Relaxed structures: Fm-3m TiN(100) on Pn-3m SiC2N4(100)

5 cells of TiN(100) on 1 of SiC2N4(100), with [031] along [010]; the film is strained by −0.8% and −0.8% in the plane and +0.5% along its normal. The learned potential PET-MAD placed the film on the substrate, for up to three pairs of terminations. DFT then relaxed up to 6 Å on each side of the interface, with the rest of the substrate held and the rest of the film rigid, and the same atoms of each slab alone.

The interface (12 C, 54 N, 6 Si and 30 Ti atoms), relaxed in r2SCAN+rVV10:
102
Lattice="6.6394 0 0 0 6.6394 0 0 0 44.8" pbc="T T F"
N 6.25 0.354 6.728
C 5.962 1.147 7.539
N 5.722 2.094 8.407
Si 4.474 2.384 9.358
N 3.151 1.415 9.589
C 2.099 1.264 10.181
N 4.364 3.817 10.217
C 5.108 4.778 10.362
N 5.747 5.762 10.546
N 1.057 1.089 10.736
Si 0.055 0.045 11.618
N 5.674 0.966 12.547
N 0.966 5.674 12.547
C 4.98 1.66 13.241
C 1.66 4.98 13.241
N 4.286 2.354 13.935
N 2.354 4.286 13.935
Si 3.32 3.32 14.901
N 2.354 2.354 15.867
N 4.286 4.286 15.867
C 1.66 1.66 16.561
C 4.98 4.98 16.561
N 0.966 0.966 17.255
N 5.674 5.674 17.255
Si 0 0 18.22
N 5.674 0.966 19.186
N 0.966 5.674 19.186
C 4.98 1.66 19.88
C 1.66 4.98 19.88
N 4.286 2.354 20.574
N 2.354 4.286 20.574
Si 3.347 3.343 21.535
N 2.312 2.353 22.448
N 4.417 4.359 22.367
C 5.101 5 23.117
C 1.449 1.935 23.167
N 0.543 1.525 23.886
N 5.777 5.651 23.888
Si 0.295 0.001 24.65
C 2.401 4.79 24.661
N 1.857 5.92 24.654
N 3.004 3.768 24.783
N 6.503 0.209 26.306
N 2.55 1.517 26.868
N 5.219 2.862 26.852
Ti 3.211 3.499 26.869
N 1.175 4.185 26.941
N 3.896 5.542 26.916
Ti 4.506 0.916 26.977
Ti 0.593 2.247 26.969
Ti 5.8 4.802 26.981
Ti 1.966 6.142 26.952
N 4.553 0.871 28.97
Ti 2.558 1.533 29.02
N 0.554 2.188 28.966
Ti 5.195 2.876 29.023
N 3.211 3.521 28.975
Ti 1.228 4.176 29.027
N 5.863 4.86 28.976
Ti 3.849 5.517 29.029
N 1.875 6.18 28.99
Ti 6.542 0.199 29.105
N 6.532 0.204 31.134
Ti 4.534 0.874 31.086
N 2.544 1.536 31.146
Ti 0.557 2.203 31.081
N 5.202 2.858 31.146
Ti 3.212 3.523 31.104
N 1.222 4.193 31.149
Ti 5.862 4.846 31.09
N 3.878 5.514 31.149
Ti 1.892 6.178 31.087
N 4.541 0.869 33.226
N 0.557 2.197 33.226
N 3.213 3.525 33.226
N 5.869 4.853 33.226
N 1.885 6.181 33.226
Ti 6.53 0.206 33.257
Ti 2.547 1.534 33.257
Ti 5.203 2.861 33.257
Ti 1.219 4.189 33.257
Ti 3.875 5.517 33.257
Ti 4.538 0.868 35.342
Ti 0.554 2.196 35.342
Ti 3.21 3.524 35.342
Ti 5.866 4.851 35.342
Ti 1.882 6.179 35.342
N 6.532 0.204 35.363
N 2.548 1.532 35.363
N 5.204 2.86 35.363
N 1.22 4.188 35.363
N 3.876 5.516 35.363
Ti 6.532 0.203 37.351
Ti 2.549 1.531 37.351
Ti 5.205 2.859 37.351
Ti 1.221 4.187 37.351
Ti 3.877 5.515 37.351
N 4.542 0.87 37.542
N 0.558 2.198 37.542
N 3.214 3.526 37.542
N 5.87 4.853 37.542
N 1.886 6.181 37.542

The strained slab of Fm-3m TiN(100) alone (30 N and 30 Ti atoms), relaxed in r2SCAN+rVV10:
60
Lattice="6.6394 0 0 0 6.6394 0 0 0 24" pbc="T T F"
N 2.593 1.204 6.653
N 5.249 2.532 6.653
N 1.265 3.86 6.653
N 3.921 5.188 6.653
N 6.576 6.516 6.653
Ti 4.585 0.54 6.835
Ti 0.601 1.868 6.835
Ti 3.257 3.196 6.835
Ti 5.913 4.524 6.835
Ti 1.929 5.852 6.835
N 4.585 0.541 8.811
N 0.601 1.868 8.812
Ti 5.249 2.533 8.85
N 3.257 3.196 8.811
N 5.913 4.524 8.811
N 1.929 5.852 8.812
Ti 2.593 1.205 8.85
Ti 1.265 3.86 8.85
Ti 3.921 5.188 8.85
Ti 6.577 6.516 8.85
Ti 4.586 0.541 10.903
Ti 0.602 1.869 10.903
Ti 3.257 3.196 10.903
Ti 5.913 4.525 10.903
Ti 1.929 5.852 10.903
N 2.594 1.204 10.97
N 5.249 2.533 10.97
N 1.265 3.86 10.97
N 3.921 5.188 10.97
N 6.577 6.516 10.97
N 4.586 0.541 13.048
N 0.603 1.869 13.048
N 3.259 3.196 13.048
N 5.914 4.524 13.048
N 1.931 5.852 13.048
Ti 2.592 1.205 13.079
Ti 5.248 2.533 13.079
Ti 1.265 3.861 13.079
Ti 3.92 5.189 13.079
Ti 6.576 6.517 13.079
Ti 4.584 0.539 15.164
N 2.594 1.204 15.184
Ti 0.6 1.867 15.164
N 5.25 2.531 15.184
Ti 3.256 3.195 15.164
N 1.266 3.859 15.184
Ti 5.912 4.523 15.164
N 3.922 5.187 15.184
Ti 1.928 5.851 15.164
N 6.577 6.515 15.184
Ti 2.594 1.203 17.172
Ti 5.25 2.531 17.172
Ti 1.267 3.859 17.172
Ti 3.922 5.186 17.172
Ti 6.578 6.514 17.172
N 4.588 0.541 17.364
N 0.604 1.869 17.364
N 3.26 3.197 17.364
N 5.915 4.525 17.364
N 1.932 5.853 17.364
